Relaxed structures: I4/mmm In(101) on Pm-3m SrTl(100)

5 cells of In(101) on 3 of SrTl(100), with [1-3-1] along [011]; the film is strained by +3.0% and −0.6% in the plane and −1.8% along its normal. The learned potential PET-MAD placed the film on the substrate, for up to three pairs of terminations. DFT then relaxed up to 6 Å on each side of the interface, with the rest of the substrate held and the rest of the film rigid, and the same atoms of each slab alone.

The interface (In25Sr9Tl9), relaxed in r2SCAN+rVV10:
43
Lattice="4.033 4.033 0 -8.0661 4.033 0 0 0 38.4" pbc="T T F"
Tl -2.008 2.014 7.57
Tl -6.041 6.047 7.57
Tl -2.008 6.046 7.57
Sr -8.06 4.034 9.528
Sr -4.027 4.034 9.528
Sr 0.006 4.034 9.528
Tl -2.012 2.018 11.482
Tl -6.045 6.051 11.482
Tl -2.012 6.051 11.482
Sr 0.005 0.011 13.529
Sr -4.032 4.04 13.53
Sr -0.003 4.035 13.53
Tl -2.027 2.01 15.553
Tl 2.032 2.044 15.559
Tl -2.023 6.067 15.563
Sr -0.036 4.04 17.546
Sr 0.022 0.039 17.563
Sr -4.026 4.041 17.56
In -2.222 2.092 19.675
In -5.788 5.936 19.69
In -2.06 6.112 19.854
In 0.208 3.7 20.905
In -0.18 0.351 20.998
In -3.933 3.994 21.312
In -5.661 6.172 22.936
In -2.455 7.117 22.963
In -2.337 1.407 23.076
In -1.43 4.367 23.241
In -0.836 2.736 25.678
In 2.39 3.543 25.678
In -6.483 4.349 25.678
In -3.256 5.156 25.678
In -0.03 5.963 25.678
In -0.274 0.84 28.255
In -2.694 3.26 28.255
In 0.532 4.067 28.255
In -5.114 5.68 28.255
In -1.887 6.486 28.255
In -2.129 1.384 30.934
In 1.097 2.19 30.934
In -4.549 3.804 30.934
In -1.323 4.61 30.934
In -3.743 7.03 30.934

The strained slab of I4/mmm In(101) alone (In25), relaxed in r2SCAN+rVV10:
25
Lattice="4.033 4.033 0 -8.0661 4.033 0 0 0 24" pbc="T T F"
In -0.384 0.712 6.623
In -2.804 3.132 6.623
In 0.423 3.938 6.623
In -5.223 5.552 6.623
In -1.997 6.358 6.623
In -2.146 1.339 9.309
In 1.08 2.146 9.309
In -4.566 3.759 9.309
In -1.34 4.566 9.309
In -3.76 6.986 9.309
In -0.836 2.733 11.986
In 2.39 3.54 11.986
In -6.482 4.347 11.986
In -3.256 5.153 11.986
In -0.029 5.96 11.986
In -0.274 0.838 14.563
In -2.694 3.257 14.563
In 0.533 4.064 14.563
In -5.114 5.677 14.563
In -1.887 6.484 14.563
In -2.129 1.381 17.242
In 1.097 2.188 17.242
In -4.549 3.801 17.242
In -1.323 4.607 17.242
In -3.742 7.027 17.242

The interface (In25Sr9Tl9), relaxed in r2SCAN+rVV10:
43
Lattice="4.033 4.033 0 -8.0661 4.033 0 0 0 35.84" pbc="T T F"
Sr -4.031 4.031 6.629
Sr 0.002 4.031 6.629
Sr -4.031 8.064 6.629
Tl -2.015 2.018 8.466
Tl 2.018 2.018 8.466
Tl -2.015 6.052 8.466
Sr 0 0 10.598
Sr -4.033 4.033 10.598
Sr 0 4.033 10.598
Tl -2.012 1.967 12.629
Tl 1.97 2.013 12.641
Tl -1.991 6.077 12.619
Sr -3.974 4.083 14.463
Sr -0.007 3.892 14.762
Sr 3.924 4.037 14.757
Tl -1.879 6.188 16.385
Tl -2.418 2.112 16.625
Tl -5.858 5.679 16.661
In 0.012 1.413 18.687
In 1.428 4.043 18.759
In -1.607 4.193 18.788
In -4.67 3.362 18.899
In -3.83 6.444 18.9
In -0.142 5.516 21.514
In -1.017 2.26 21.553
In 2.205 3.063 21.614
In -6.619 3.956 21.565
In -3.341 4.765 21.628
In -0.36 0.685 24.296
In -2.78 3.105 24.296
In 0.447 3.912 24.296
In -5.199 5.525 24.296
In -1.973 6.331 24.296
In -2.217 1.209 26.873
In 1.009 2.016 26.873
In -4.637 3.629 26.873
In -1.411 4.435 26.873
In -3.831 6.855 26.873
In -0.846 2.559 29.552
In 2.38 3.366 29.552
In -6.492 4.172 29.552
In -3.266 4.979 29.552
In -0.04 5.785 29.552
